Relaxed structures from a DFT study of the gas-phase silylation Ta((CH3)3CN)(N(CH3)2)3 + SiH4 → Ta((CH3)3CN)(N(CH3)2)2(SiH3) + HN(CH3)2

They can include metastable forms and fragments. Learned potentials proposed many of the starting structures.

The products' complex (10 C, 31 H, 4 N, 1 Si and 1 Ta atoms, singlet), relaxed in ωB97X-D3(BJ):
47
pbc="F F F"
Ta 0.014 0.054 0.623
C -1.641 0.072 -2.966
H -2.55 -0.106 -2.371
H -1.943 0.383 -3.98
H -1.093 -0.88 -3.046
C -0.77 1.144 -2.293
C -1.557 2.458 -2.183
H -0.952 3.223 -1.672
H -2.481 2.303 -1.606
H -1.831 2.838 -3.181
C 0.509 1.377 -3.113
H 1.085 0.442 -3.208
H 0.272 1.736 -4.128
H 1.146 2.125 -2.615
N -0.395 0.693 -0.977
C 3.053 -1.439 0.662
H 3.301 -0.656 1.391
H 3.969 -1.715 0.111
H 2.695 -2.324 1.202
N 1.999 -0.967 -0.248
C 1.662 -1.991 -1.249
H 2.551 -2.302 -1.826
H 1.24 -2.864 -0.735
H 0.898 -1.595 -1.929
C 0.078 -2.572 2.077
H -0.648 -2.881 2.856
H 0.83 -1.934 2.581
H 0.607 -3.489 1.741
N -0.557 -1.862 0.993
C -1.583 -2.628 0.327
H -1.183 -3.561 -0.124
H -2.036 -2.034 -0.481
H -2.393 -2.925 1.023
C -1.153 0.687 3.266
H -0.676 1.445 3.916
H -2.185 0.524 3.632
H -0.606 -0.259 3.409
N -1.145 1.091 1.872
C -1.812 2.358 1.666
H -1.323 3.17 2.239
H -2.869 2.309 1.993
H -1.787 2.628 0.604
Si 1.905 1.724 1.449
H 2.349 -0.143 -0.731
H 2.37 1.428 2.851
H 1.44 3.144 1.505
H 3.197 1.771 0.674
